Relaxed point defects in Zn3TeS2 (I-4m2)

Each is one defect in a periodic cell, named by the atoms that it adds and removes. Nearby atoms may have rearranged, and its site needn't be the most stable one. Unless it was free, the lattice is the bulk crystal's, which may come from another functional.

One S vacancy (S17Te9Zn27, charge +2), loosely relaxed in r2SCAN+rVV10:
53
Lattice="-5.9753 -5.9753 -8.3348 -5.9753 5.9753 -8.3348 5.9753 -5.9753 -8.3348" pbc="T T T"
Te -4.012 -6.041 -20.855
Zn -1.961 -9.957 -19.217
Zn -2.011 -5.988 -19.214
Zn -5.974 -5.936 -19.167
Zn -9.937 -1.977 -19.211
Zn -5.976 -2.023 -19.163
Zn -2.015 -1.976 -19.209
S -2.003 -3.984 -17.969
S -1.992 -7.987 -17.917
S -5.975 -3.982 -17.935
Zn -4.011 -7.909 -16.67
Zn -3.98 -3.98 -16.687
Zn -7.938 -0.049 -16.666
Zn -4.013 -0.047 -16.665
S -3.998 -5.954 -15.425
S -0.001 -5.897 -15.373
S 0.001 -2.07 -15.377
S -7.955 -2.009 -15.428
S -3.996 -2.007 -15.424
Zn -2.043 -5.911 -14.163
Zn -2.039 -2.048 -14.164
Zn -5.976 -5.968 -14.138
Zn -5.977 -1.997 -14.141
Zn -9.327 1.991 -13.76
Zn -2.624 1.994 -13.758
Te -1.961 -7.899 -12.517
Te 1.96 -7.902 -12.519
Te -5.977 -3.982 -12.517
Te -1.997 -3.978 -12.466
Te 1.999 -3.978 -12.467
Te -1.965 -0.065 -12.519
Te -5.97 -0.007 -12.51
Zn -4.015 -3.982 -10.881
Zn -3.963 -0.011 -10.877
Zn 0.001 -3.981 -10.845
S -3.982 -5.955 -9.58
S -0.001 -5.989 -9.618
S 3.982 -5.953 -9.58
S -3.982 -2.01 -9.583
S 0.002 -1.972 -9.622
S -3.972 1.993 -9.632
Zn -5.975 -1.503 -8.637
Zn -5.975 5.491 -8.637
Zn -5.976 1.992 -8.389
Zn -1.995 1.991 -8.352
Zn -1.962 -1.938 -8.335
S -1.918 -3.981 -7.148
S 1.92 -3.98 -7.15
S -1.979 0.017 -7.09
Zn 0.001 -3.98 -5.809
Zn -3.934 0.062 -5.828
Zn -3.933 3.927 -5.831
Te -0.002 -1.982 -4.17

One S vacancy (S17Te9Zn27, charge -2), loosely relaxed in r2SCAN+rVV10:
53
Lattice="-5.9753 -5.9753 -8.3348 -5.9753 5.9753 -8.3348 5.9753 -5.9753 -8.3348" pbc="T T T"
Te -3.97 -5.989 -20.845
Zn -5.918 -1.984 -19.288
Zn -2 -5.957 -19.204
Zn -2.062 -1.935 -19.215
S -2.037 -7.937 -17.969
S -5.973 -3.981 -17.952
S -1.998 -3.955 -17.944
Zn -3.99 -3.967 -16.664
Zn -0.001 -3.988 -16.655
Zn -0.294 -8.109 -16.253
Zn -11.652 0.107 -16.306
S -3.992 -5.961 -15.408
S -0.037 -5.905 -15.374
S 0.041 -2.071 -15.374
S -7.954 -2.003 -15.41
S -3.969 -1.97 -15.405
Zn 1.392 -10.402 -14.686
Zn -1.479 -9.503 -14.633
Zn -2.003 -5.898 -14.067
Zn -5.966 -1.987 -14.127
Zn -1.944 -1.855 -14.091
Te 1.973 -8.247 -12.679
Te -1.965 0.285 -12.674
Te -2.01 -7.928 -12.49
Te 2.026 -4.086 -12.465
Te -5.972 -3.981 -12.481
Te -2.022 -3.863 -12.462
Te -5.951 0.007 -12.492
Zn -0.042 0.001 -10.954
Zn 0.004 -3.983 -10.854
Zn -3.914 -0.059 -10.875
Zn -3.985 3.958 -10.867
Zn -3.999 -3.952 -10.786
Zn 4.004 -4.009 -10.787
S -3.919 -6.011 -9.649
S 0.076 -5.998 -9.621
S -0.068 -1.964 -9.628
S -3.978 1.959 -9.608
S 4.121 -5.964 -9.485
S -4.115 -2.003 -9.48
Zn -1.94 -5.976 -8.373
Zn 1.946 -1.981 -8.38
Zn 2.062 -5.918 -8.32
Zn -2.055 -2.042 -8.322
Zn -1.983 1.98 -8.332
S -2.015 -4.027 -7.089
S 2.013 -3.929 -7.087
S -2.003 -0.016 -7.071
Zn -0.006 -3.982 -5.848
Zn -4.025 -0.127 -5.752
Zn -0.007 0.004 -5.794
Zn -3.966 3.925 -5.73
Te -0.027 -1.996 -4.162

One S vacancy (S17Te9Zn27, charge +1, atomic moments summing to 0.3 μB), relaxed in r2SCAN+rVV10:
53
Lattice="-5.9753 -5.9753 -8.3348 -5.9753 5.9753 -8.3348 5.9753 -5.9753 -8.3348" pbc="T T T"
Te -3.987 -5.996 -20.873
Zn -1.965 -9.952 -19.187
Zn -5.972 -5.953 -19.211
Zn -2 -5.979 -19.206
Zn -9.952 -1.985 -19.206
Zn -5.978 -2.005 -19.207
Zn -2 -1.983 -19.206
S -5.975 -3.981 -17.955
S -2.003 -3.982 -17.955
S -1.981 -7.972 -17.908
Zn -4.003 -7.931 -16.67
Zn -7.961 -3.984 -16.683
Zn -3.989 -3.983 -16.682
Zn -7.946 -0.03 -16.666
Zn -4.005 -0.029 -16.667
S -3.992 -5.961 -15.417
S 0 -5.916 -15.384
S -7.959 -2.004 -15.42
S -3.991 -2.004 -15.42
S 0 -2.05 -15.384
Zn -5.976 -5.966 -14.132
Zn -2.019 -5.934 -14.147
Zn -5.975 -1.996 -14.134
Zn -2.02 -2.03 -14.146
Te -1.99 -7.938 -12.533
Te 1.985 -7.938 -12.532
Te -5.975 -3.981 -12.502
Te -2.008 -3.982 -12.467
Te 2.008 -3.98 -12.467
Te -5.974 -0.007 -12.505
Te -1.984 -0.021 -12.537
Zn -4.01 -3.979 -10.852
Zn 0 -3.981 -10.853
Zn -3.973 -0.005 -10.872
S -3.99 -5.965 -9.576
S -0.001 -5.99 -9.618
S 3.99 -5.963 -9.576
S -3.994 -1.997 -9.573
S 0.001 -1.971 -9.622
S -3.972 1.992 -9.619
Zn -5.975 -1.783 -8.409
Zn -5.976 1.991 -8.381
Zn -5.976 5.738 -8.442
Zn -1.971 -1.957 -8.336
S -1.942 -3.981 -7.125
S 1.942 -3.98 -7.125
S -1.984 0.013 -7.083
Zn 0 -3.98 -5.794
Zn -3.956 0.042 -5.811
Zn -3.954 3.946 -5.811
Zn -3.732 -3.976 -5.709
Zn 3.731 -3.979 -5.707
Te 0 -1.979 -4.17

One S vacancy (S17Te9Zn27, charge -1, atomic moments summing to 0.6 μB), loosely relaxed in r2SCAN+rVV10:
53
Lattice="-5.9753 -5.9753 -8.3348 -5.9753 5.9753 -8.3348 5.9753 -5.9753 -8.3348" pbc="T T T"
Te -3.977 -5.993 -20.884
Zn -5.931 -1.983 -19.29
Zn -1.991 -5.964 -19.206
Zn -2.019 -1.964 -19.201
S -5.973 -3.982 -17.975
S -2.018 -7.957 -17.934
S -1.995 -3.974 -17.939
Zn -7.945 -4 -16.678
Zn -4.002 -3.963 -16.677
Zn 0 -3.987 -16.655
Zn -11.732 0.115 -16.363
Zn -0.222 -8.107 -16.328
S -3.997 -5.953 -15.42
S -0.037 -5.94 -15.371
S -7.949 -2.011 -15.423
S -3.971 -1.975 -15.409
S 0.039 -2.035 -15.373
Zn 1.457 -10.251 -14.587
Zn -1.54 -9.646 -14.546
Zn -5.983 -5.958 -14.138
Zn -2.023 -5.88 -14.082
Zn -5.968 -2.001 -14.137
Zn -1.964 -1.874 -14.099
Te 1.984 -8.218 -12.661
Te -1.98 0.25 -12.654
Te -2.004 -7.93 -12.529
Te 2.026 -4.085 -12.463
Te -5.973 -3.981 -12.48
Te -2.019 -3.868 -12.46
Te -5.957 0 -12.504
Zn -0.032 -0.002 -10.955
Zn 0.005 -3.983 -10.853
Zn -3.955 -0.031 -10.859
Zn -3.989 3.972 -10.862
Zn 4.006 -4.015 -10.796
Zn -4.002 -3.946 -10.794
S -3.945 -5.985 -9.602
S 0.064 -5.999 -9.625
S -0.054 -1.965 -9.629
S -3.979 1.98 -9.603
S 4.108 -5.968 -9.49
S -4.107 -1.999 -9.484
Zn -1.933 -5.978 -8.358
Zn 1.943 -1.979 -8.364
Zn 2.047 -5.932 -8.321
Zn -2.04 -2.03 -8.323
S -2.039 -4.02 -7.085
S 2.036 -3.938 -7.083
S -2 -0.013 -7.076
Zn -0.006 -3.98 -5.83
Zn -4.007 -0.11 -5.759
Zn -3.948 3.9 -5.748
Te -0.012 -1.986 -4.17

One Te vacancy (S18Te8Zn27, charge +2), loosely relaxed in r2SCAN+rVV10:
53
Lattice="-5.9753 -5.9753 -8.3348 -5.9753 5.9753 -8.3348 5.9753 -5.9753 -8.3348" pbc="T T T"
Te -3.986 -5.974 -20.84
Zn -2.029 -5.97 -19.197
Zn -9.924 -2.002 -19.197
Zn -5.974 -1.99 -19.205
Zn -2.025 -2.002 -19.199
S -5.975 -3.987 -17.96
S -1.967 -3.987 -17.95
S -1.97 -7.95 -17.901
Zn -3.983 -3.989 -16.747
Zn 0 -3.985 -16.656
Zn 0 -7.966 -16.59
Zn 0.001 -0.002 -16.587
S -3.965 -5.958 -15.45
S -7.984 -2.018 -15.452
S -3.967 -2.02 -15.451
S 0 -9.959 -15.391
S 0.001 -5.96 -15.389
S 0.001 -2.012 -15.39
Zn -5.976 -1.72 -14.426
Zn -1.987 -6.015 -14.128
Zn -9.962 -1.957 -14.13
Zn -1.988 -1.958 -14.131
Te -1.99 -7.98 -12.503
Te 1.991 -7.979 -12.504
Te -2.104 -3.984 -12.53
Te 2.104 -3.984 -12.53
Te -5.976 -0.115 -12.466
Te -1.989 0.001 -12.505
Zn 0 -3.987 -10.934
Zn -3.947 0.006 -10.863
Zn 0 -0.005 -10.874
Zn -3.706 -3.986 -10.573
Zn 3.706 -3.986 -10.575
S -4.006 -6 -9.565
S 0.001 -5.963 -9.626
S 4.007 -5.999 -9.566
S -4.006 -1.973 -9.566
S 0 -2.01 -9.632
S -4.008 1.989 -9.614
Zn -1.992 1.989 -8.412
Zn -1.972 -5.959 -8.335
Zn 1.975 -5.961 -8.335
Zn -1.972 -2.011 -8.337
Zn 1.971 -2.012 -8.337
S -1.975 -3.985 -7.059
S 1.977 -3.986 -7.059
S -2.01 0.019 -7.116
Zn 0 -0.275 -6.094
Zn -3.98 -3.987 -5.8
Zn 3.98 -3.988 -5.799
Zn -3.988 -0.039 -5.792
Zn 0.001 -3.984 -5.738
Te 0.002 -1.878 -4.136

One Te vacancy (S18Te8Zn27, charge +1, atomic moments summing to 0.4 μB), loosely relaxed in r2SCAN+rVV10:
53
Lattice="-5.9753 -5.9753 -8.3348 -5.9753 5.9753 -8.3348 5.9753 -5.9753 -8.3348" pbc="T T T"
Te -3.969 -5.97 -20.824
Zn -2.003 -5.992 -19.175
Zn -9.951 -1.98 -19.175
Zn -5.975 -1.985 -19.205
Zn -2 -1.98 -19.176
S -5.975 -3.987 -17.96
S -1.936 -7.968 -17.914
S -1.962 -3.986 -17.948
Zn -3.98 -3.989 -16.736
Zn 0 -7.922 -16.571
Zn 0 -3.985 -16.634
Zn 0 -0.052 -16.571
S -3.958 -5.971 -15.456
S -7.991 -2.005 -15.459
S -3.96 -2.007 -15.457
S 0 -9.962 -15.396
S 0.001 -5.93 -15.326
S 0 -2.042 -15.324
Zn -5.976 -1.755 -14.422
Zn -1.988 -9.96 -14.13
Zn -2.002 -5.954 -14.072
Zn -2.003 -2.014 -14.073
Te -2.011 -7.978 -12.488
Te 2.011 -7.977 -12.489
Te -5.975 -0.11 -12.494
Te -2.006 0.005 -12.49
Te -2.213 -3.982 -12.42
Te 2.213 -3.981 -12.42
Zn 0 -3.986 -10.942
Zn 0 -0.012 -10.873
Zn -7.605 -3.985 -10.823
Zn -4.345 -3.986 -10.823
Zn -3.972 -0.016 -10.841
S -4.04 -5.98 -9.58
S 0.001 -5.964 -9.621
S 4.041 -5.979 -9.581
S -4.039 -1.993 -9.58
S 0 -2.009 -9.623
S -4.012 1.988 -9.613
Zn -2.012 -5.936 -8.378
Zn 2.013 -5.938 -8.377
Zn -2.011 -2.037 -8.377
Zn 2.011 -2.039 -8.377
Zn -1.995 1.988 -8.401
S -1.984 -3.987 -7.065
S 1.985 -3.988 -7.066
S -2.016 0.005 -7.121
Zn 0.001 -0.248 -6.088
Zn -3.987 -3.985 -5.796
Zn 0.001 -3.984 -5.763
Zn -3.972 0.022 -5.737
Zn -3.971 3.963 -5.739
Te 0 -1.886 -4.16

One Te vacancy (S18Te8Zn27, charge -1, atomic moments summing to 0.6 μB), loosely relaxed in r2SCAN+rVV10:
53
Lattice="-5.9753 -5.9753 -8.3348 -5.9753 5.9753 -8.3348 5.9753 -5.9753 -8.3348" pbc="T T T"
Te -3.982 -5.987 -20.82
Zn -1.907 -6.024 -19.247
Zn -5.976 -1.989 -19.184
Zn -1.909 -1.946 -19.245
S -1.922 -3.987 -18.034
S -1.942 -7.975 -17.929
S -5.975 -3.986 -17.944
Zn -3.963 -7.951 -16.664
Zn -3.907 -3.989 -16.744
Zn -7.988 -0.022 -16.66
Zn -3.962 -0.022 -16.659
Zn 0.001 -7.905 -16.607
Zn 0 -0.065 -16.602
S 0 -9.961 -15.396
S -3.964 -5.923 -15.427
S -7.986 -2.055 -15.428
S -3.966 -2.055 -15.425
S 0.001 -5.92 -15.326
S 0.001 -2.054 -15.324
Zn -1.984 -9.961 -14.117
Zn -2.022 -5.91 -14.087
Zn -5.974 -5.309 -14.094
Zn -5.977 -2.661 -14.091
Zn -2.023 -2.06 -14.085
Te -5.974 -0.26 -12.662
Te -1.995 -7.964 -12.485
Te 1.994 -7.965 -12.486
Te -1.99 -0.01 -12.484
Te -2.231 -3.984 -12.352
Te 2.232 -3.984 -12.353
Zn -7.314 -3.984 -10.963
Zn -4.637 -3.985 -10.963
Zn 0.001 -3.987 -10.904
Zn -4.066 -0.048 -10.913
Zn 0.002 -0.005 -10.85
Zn -4.068 4.028 -10.909
S -4.053 1.988 -9.699
S -4.034 -5.973 -9.592
S 0 -5.974 -9.589
S 4.034 -5.971 -9.593
S -4.032 -2 -9.596
S 0.001 -2 -9.595
Zn -2.068 1.986 -8.409
Zn -2.01 -1.975 -8.328
Zn -5.975 1.99 -8.336
S -2.001 -3.986 -7.077
S 2.003 -3.986 -7.077
S -2.01 0.052 -7.09
Zn -3.991 -3.988 -5.783
Zn 0.001 -3.984 -5.761
Zn -3.953 0.065 -5.75
Zn -3.951 3.914 -5.752
Te -0.001 -1.735 -4.325

One Zn vacancy (S18Te9Zn26, charge -2), loosely relaxed in r2SCAN+rVV10:
53
Lattice="-5.9753 -5.9753 -8.3348 -5.9753 5.9753 -8.3348 5.9753 -5.9753 -8.3348" pbc="T T T"
Te -4.148 -5.972 -20.715
Zn -2.08 -5.976 -19.262
Zn -9.938 -2.006 -19.204
Zn -5.974 -2.02 -19.154
Zn -2.011 -2.003 -19.204
S -5.975 -3.97 -17.98
S -1.995 -7.968 -17.935
S -1.992 -3.984 -17.935
Zn -0.001 -7.987 -16.667
Zn -7.889 -3.965 -16.723
Zn -4.059 -3.968 -16.726
Zn 0.001 -3.964 -16.666
Zn -7.958 -0.002 -16.656
Zn -3.993 -0.002 -16.657
Zn 0.001 0 -16.648
S 0 -9.968 -15.398
S -3.984 -5.977 -15.442
S 0.001 -5.977 -15.429
S -7.977 -1.988 -15.406
S -3.974 -1.992 -15.411
S -0.001 -1.983 -15.399
Zn -5.975 -1.974 -14.153
Zn -2.009 -5.978 -14.145
Zn -9.935 -1.869 -14.073
Zn -2.018 -1.877 -14.074
Te -1.986 -7.981 -12.525
Te 1.988 -7.975 -12.527
Te -5.976 -3.987 -12.517
Te -1.99 -3.977 -12.524
Te 1.987 -3.966 -12.523
Te -5.983 -0.001 -12.49
Te -1.818 -0.003 -12.378
Zn -3.966 -3.972 -10.868
Zn 3.964 -3.972 -10.869
Zn -3.899 0 -10.931
Zn -0.001 -3.959 -10.818
S -3.982 -5.978 -9.608
S 0 -5.978 -9.604
S 3.983 -5.976 -9.606
S -3.981 -1.99 -9.6
S -0.002 -2.013 -9.642
S -3.98 1.988 -9.6
Zn -1.916 -2.01 -8.387
Zn 1.914 -2.008 -8.389
S -2 -3.991 -7.072
S 2.002 -3.989 -7.076
S -1.992 -0.001 -7.11
Zn 0.002 -4.001 -5.817
Zn -3.965 0.008 -5.808
Zn -0.001 0 -5.842
Zn -3.957 -4.099 -5.739
Zn 3.958 -4.103 -5.74
Te 0.001 -1.989 -4.181

One interstitial S atom (S19Te9Zn27, charge -2), loosely relaxed in r2SCAN+rVV10:
55
Lattice="-5.9753 -5.9753 -8.3348 -5.9753 5.9753 -8.3348 5.9753 -5.9753 -8.3348" pbc="T T T"
Te -4.005 -5.997 -20.861
Zn -1.994 -6.05 -19.284
Zn -1.99 -1.919 -19.283
Zn -5.972 -5.97 -19.191
Zn -5.977 -1.998 -19.191
S -1.986 -3.985 -18.343
S -1.993 -7.985 -17.944
S -5.947 -3.985 -17.936
Zn 0.005 -11.915 -16.653
Zn 0.004 -8.005 -16.653
Zn -3.857 -3.976 -16.67
Zn -0.143 -3.992 -16.672
S -7.969 -2.004 -15.457
S -0.01 -9.961 -15.391
S -4.165 -6.137 -15.417
S 0.173 -6.135 -15.415
S -4.166 -1.83 -15.42
S 0.17 -1.836 -15.418
S -2.002 -3.986 -15.339
Zn -9.908 -1.972 -14.173
Zn -6.035 -1.976 -14.168
Zn -1.993 -5.856 -14.095
Zn -1.988 -2.111 -14.103
Te -1.997 -7.93 -12.507
Te 1.975 -7.947 -12.524
Te -5.972 -3.985 -12.533
Te 1.981 -3.98 -12.534
Te -5.963 -0.023 -12.521
Te -1.983 -0.046 -12.509
Te -1.984 -3.981 -12.129
Zn 3.98 -3.983 -10.904
Zn -3.981 0.005 -10.857
Zn -3.989 3.975 -10.852
Zn -4.051 -3.984 -10.759
Zn 0.069 -3.985 -10.757
S -4.005 -5.992 -9.587
S 0.017 -5.992 -9.588
S 3.983 -5.959 -9.61
S -4.005 -1.977 -9.587
S 0.016 -1.978 -9.591
S -4.016 1.988 -9.602
Zn -1.993 -5.975 -8.363
Zn -1.994 -1.993 -8.364
Zn -1.995 1.989 -8.389
Zn 1.982 -5.936 -8.321
Zn 1.981 -2.028 -8.321
S -1.992 -3.985 -7.096
S 2 -3.983 -7.06
S -1.995 0.007 -7.12
Zn -3.983 -3.983 -5.791
Zn -0.001 -3.987 -5.791
Zn 3.982 -3.986 -5.753
Zn -3.929 -0.017 -5.832
Zn -0.059 -0.022 -5.832
Te 0.016 -1.977 -4.189

One interstitial S atom (S19Te9Zn27, charge -1, atomic moments summing to 0.7 μB), loosely relaxed in r2SCAN+rVV10:
55
Lattice="-5.9753 -5.9753 -8.3348 -5.9753 5.9753 -8.3348 5.9753 -5.9753 -8.3348" pbc="T T T"
Te -3.983 -5.978 -20.816
Zn -5.975 -5.97 -19.185
Zn -1.997 -6.023 -19.195
Zn -5.975 -1.998 -19.183
Zn -1.995 -1.942 -19.196
S -1.999 -3.983 -18.113
S -1.995 -8.003 -17.939
S -5.962 -3.986 -17.924
Zn -3.958 -3.981 -16.567
Zn -0.04 -3.989 -16.575
S -7.968 -1.975 -15.465
S 0.013 -9.96 -15.397
S -4.164 -6.162 -15.43
S 0.178 -6.163 -15.43
S -4.166 -1.805 -15.432
S 0.177 -1.814 -15.437
S -1.997 -3.986 -15.217
Zn -1.992 -6.013 -14.164
Zn -1.993 -1.959 -14.171
Zn -9.893 -1.934 -14.159
Zn -6.045 -1.935 -14.154
Te -5.98 -3.984 -12.571
Te 1.997 -3.981 -12.572
Te -1.997 -7.981 -12.502
Te 1.994 -7.966 -12.481
Te -5.978 -0.004 -12.478
Te -1.995 0.002 -12.506
Te -1.992 -3.986 -12.286
Zn -4.064 -3.986 -10.859
Zn 0.082 -3.984 -10.857
Zn 3.983 -3.983 -10.915
Zn -3.986 0.006 -10.848
Zn -3.991 3.975 -10.846
S -3.98 -5.959 -9.636
S -0.006 -5.959 -9.635
S 3.983 -5.94 -9.603
S -3.982 -2.011 -9.638
S -0.006 -2.011 -9.636
S -4.001 1.99 -9.586
Zn -1.993 -5.955 -8.374
Zn -5.941 -5.911 -8.359
Zn 1.957 -5.909 -8.36
Zn -5.944 -2.057 -8.361
Zn 1.955 -2.058 -8.358
Zn -1.996 -2.014 -8.376
Zn -1.993 1.991 -8.36
S -1.993 -3.984 -7.088
S 1.977 -3.985 -7.059
S -1.993 -0.021 -7.13
Zn -3.975 -3.983 -5.78
Zn -0.011 -3.984 -5.778
Zn 3.983 -3.987 -5.806
Zn -3.916 -0.056 -5.821
Zn -0.07 -0.059 -5.821
Te -0.005 -1.99 -4.144

One interstitial Te atom (S18Te10Zn27, charge -2), loosely relaxed in r2SCAN+rVV10:
55
Lattice="-5.9753 -5.9753 -8.3348 -5.9753 5.9753 -8.3348 5.9753 -5.9753 -8.3348" pbc="T T T"
Te -3.874 -6.008 -20.81
Zn -9.85 -1.972 -19.272
Zn -5.883 -6.011 -19.188
Zn -1.87 -5.999 -19.18
Zn -5.893 -1.947 -19.183
Zn -1.847 -1.944 -19.179
S -5.892 -3.979 -17.996
S -1.858 -3.973 -17.99
S -1.78 -7.915 -17.884
Zn -7.866 -3.969 -16.702
Zn -3.877 -3.943 -16.747
Zn -11.778 0.008 -16.619
Zn -7.923 0.017 -16.629
S -3.877 -1.851 -15.669
S -3.873 -6.017 -15.629
S 0.118 -5.979 -15.481
S -7.878 -1.972 -15.478
S 0.128 -1.976 -15.47
S 0.144 -9.944 -15.368
Zn -5.807 -5.941 -14.32
Zn -1.945 -5.942 -14.313
Zn -5.794 -1.96 -14.343
Zn -1.962 -1.972 -14.343
Zn -1.85 -9.943 -14.061
Te 0.583 -3.973 -12.777
Te -5.445 -3.945 -12.722
Te -2.271 -3.949 -12.706
Te -1.865 -7.874 -12.559
Te -5.888 -0.057 -12.553
Te -1.866 -0.065 -12.555
Te 2.105 -7.897 -12.454
Zn -3.876 0.016 -10.936
Zn -3.874 -3.964 -10.674
Zn 0.918 -4.006 -10.276
Zn 3.283 -4.004 -10.275
S -3.878 2.009 -9.675
S -3.878 -5.984 -9.602
S -0.063 -6.028 -9.551
S -3.878 -1.947 -9.594
S 4.261 -6.026 -9.545
S 0.003 -1.944 -9.548
Zn 2.098 -5.69 -8.54
Zn 2.099 -2.138 -8.434
Zn -5.861 2.003 -8.357
Zn -5.837 -1.984 -8.306
Zn -1.921 -1.983 -8.31
S -1.897 0 -7.152
S -1.921 -3.966 -7.038
S 2.099 -3.954 -6.921
Zn -3.875 -3.953 -5.713
Zn 0.073 -3.962 -5.73
Zn -3.865 0.178 -5.632
Zn -3.858 3.826 -5.625
Te -2.33 2.003 -4.434
Te 0.092 -1.891 -4.227

One interstitial Te atom (S18Te10Zn27, charge -1, atomic moments summing to 0.6 μB), loosely relaxed in r2SCAN+rVV10:
55
Lattice="-5.9753 -5.9753 -8.3348 -5.9753 5.9753 -8.3348 5.9753 -5.9753 -8.3348" pbc="T T T"
Te -3.875 -6.01 -20.856
Zn -9.851 -1.968 -19.26
Zn -5.865 -5.998 -19.217
Zn -1.886 -5.997 -19.217
Zn -5.869 -1.946 -19.219
Zn -1.885 -1.949 -19.222
S -5.874 -3.971 -18.02
S -1.876 -3.97 -18.019
S -1.843 -7.904 -17.866
Zn -3.877 -3.965 -16.776
Zn -3.868 -7.978 -16.658
Zn -7.85 -3.962 -16.732
S -3.875 -1.966 -15.553
S -3.873 -5.96 -15.544
S 0.097 -5.962 -15.505
S -7.848 -1.966 -15.504
S 0.105 -1.968 -15.497
S 0.121 -9.943 -15.396
Zn -5.826 -5.927 -14.263
Zn -1.916 -5.928 -14.262
Zn -5.827 -1.994 -14.272
Zn -1.921 -1.997 -14.272
Zn -1.862 -9.947 -14.084
Te 0.581 -3.968 -12.814
Te -1.871 -7.886 -12.553
Te -5.466 -3.959 -12.641
Te -2.283 -3.961 -12.642
Te 2.097 -7.899 -12.522
Te -1.87 -0.052 -12.548
Te -5.883 -0.048 -12.55
Zn -3.876 0.017 -10.924
Zn -3.877 -3.962 -10.607
Zn 0.836 -3.971 -10.338
Zn 3.378 -3.973 -10.336
S -3.875 2.012 -9.673
S -3.877 -5.995 -9.571
S -3.872 -1.932 -9.568
S 0.066 -6.011 -9.536
S 4.133 -6.016 -9.534
S 0.079 -1.928 -9.529
Zn -5.875 2.015 -8.394
Zn -5.854 -5.952 -8.31
Zn -1.896 -5.947 -8.312
Zn 2.099 -5.919 -8.342
Zn -5.853 -1.98 -8.31
Zn -1.89 -1.978 -8.311
S -1.868 0.014 -7.17
S -1.899 -3.965 -7.061
S 2.1 -3.968 -7.011
Zn -3.878 -3.967 -5.762
Zn 0.086 -3.966 -5.752
Zn -3.872 0.163 -5.708
Zn -3.865 3.853 -5.699
Te -2.346 2.007 -4.48
Te 0.095 -1.908 -4.218

Te in place of one Zn atom (S18Te10Zn26, charge +2), loosely relaxed in r2SCAN+rVV10:
54
Lattice="-5.9753 -5.9753 -8.3348 -5.9753 5.9753 -8.3348 5.9753 -5.9753 -8.3348" pbc="T T T"
Te -3.866 -5.97 -20.9
Zn -1.975 -9.97 -19.215
Zn -1.976 -1.977 -19.216
Zn -1.901 -5.975 -19.105
S -1.979 -7.982 -17.944
S -1.977 -3.967 -17.946
S -5.975 -3.672 -17.781
Zn -0.002 -7.954 -16.662
Zn -0.001 -3.993 -16.662
Zn -3.895 -8.008 -16.607
Zn -3.892 -3.943 -16.608
S -3.998 -5.975 -15.455
S -0.001 -9.972 -15.445
S 0.001 -5.974 -15.416
S -7.986 -1.961 -15.387
S -3.966 -1.96 -15.387
S 0 -1.977 -15.444
Zn -1.952 -9.874 -14.195
Zn -2.002 -5.97 -14.167
Zn -1.951 -2.069 -14.192
Zn -5.975 -2.014 -14.136
Te -2.113 0.007 -12.57
Te -2.001 -7.952 -12.518
Te 1.999 -7.955 -12.518
Te -5.973 -3.992 -12.52
Te -1.999 -3.994 -12.515
Te 1.997 -3.993 -12.513
Te -5.973 0.001 -12.529
Zn -0.001 -7.815 -10.94
Zn -0.002 -4.132 -10.93
Zn -3.999 -3.993 -10.88
Zn -4.001 3.998 -10.881
Zn -4.074 0.001 -10.77
Te -0.008 0.004 -10.708
S -3.983 -5.975 -9.624
S -0.002 -5.98 -9.556
S 3.982 -5.975 -9.622
S -3.999 -2.006 -9.608
S -3.999 2.009 -9.61
S -0.001 -2.31 -9.433
Zn -5.975 -5.974 -8.388
Zn -2.021 -5.975 -8.348
Zn 2.018 -5.975 -8.349
Zn -2.082 -2.033 -8.272
Zn -2.084 2.032 -8.274
S -2.012 -4.017 -7.051
S 2.01 -4.017 -7.051
S -1.98 0 -7.121
Zn -4.027 -3.902 -5.86
Zn -4.025 3.906 -5.856
Zn -0.001 -3.959 -5.802
Zn -3.973 0.003 -5.83
Zn -0.001 0.002 -5.818
Te 0 -1.982 -4.187

Zn in place of one S atom (S17Te9Zn28, charge -2), loosely relaxed in r2SCAN+rVV10:
54
Lattice="-5.9753 -5.9753 -8.3348 -5.9753 5.9753 -8.3348 5.9753 -5.9753 -8.3348" pbc="T T T"
Te -3.972 -5.809 -20.985
Zn -5.959 -5.921 -19.365
Zn -5.964 -2.052 -19.369
Zn -2.123 -6.067 -19.168
Zn -2.13 -1.897 -19.176
Zn -1.984 -9.96 -19.023
S -5.983 -3.986 -17.991
S -2.024 -3.982 -17.967
S -1.971 -7.96 -17.828
Zn -7.964 -3.983 -16.688
Zn -3.995 -3.984 -16.69
Zn -11.499 -0.01 -16.151
Zn -0.507 -9.942 -15.43
S -4.014 -5.974 -15.422
S 0.029 -5.819 -15.358
S 0.025 -2.134 -15.352
S -7.953 -1.999 -15.42
S -4.014 -1.999 -15.417
Zn -5.976 -5.965 -14.112
Zn -1.993 -6.012 -14.149
Zn -5.977 -1.998 -14.109
Zn -1.996 -1.967 -14.141
Zn -9.945 -1.977 -14.048
Te 1.996 -8.134 -12.659
Te -2.075 -8.033 -12.566
Te -2.075 0.05 -12.555
Te -2.028 -3.992 -12.521
Te -6.048 -0.016 -12.463
Te -5.996 -3.983 -12.447
Te 2.074 -3.978 -12.445
Zn 0.001 -3.985 -10.921
Zn -3.995 0.002 -10.886
Zn -3.991 3.99 -10.891
Zn -3.985 -3.992 -10.82
S 0.022 -6.046 -9.745
S 0.031 -1.928 -9.74
S -3.93 -6.024 -9.629
S -3.922 -1.949 -9.642
S -3.983 1.995 -9.625
S 3.993 -5.987 -9.498
Zn -1.913 -1.929 -8.45
Zn -1.917 -6.038 -8.448
Zn 1.966 -5.982 -8.388
Zn 1.975 -1.997 -8.38
Zn -5.996 2.003 -8.391
Zn -5.511 -1.959 -7.834
S -1.969 -3.983 -7.285
S 1.574 -3.992 -7.166
S -1.978 0.007 -7.087
Zn -4.182 -3.978 -6.588
Zn 3.517 -3.999 -5.973
Zn -0.251 -3.981 -5.728
Zn -3.971 -0.007 -5.713
Te -0.073 -1.972 -4.13
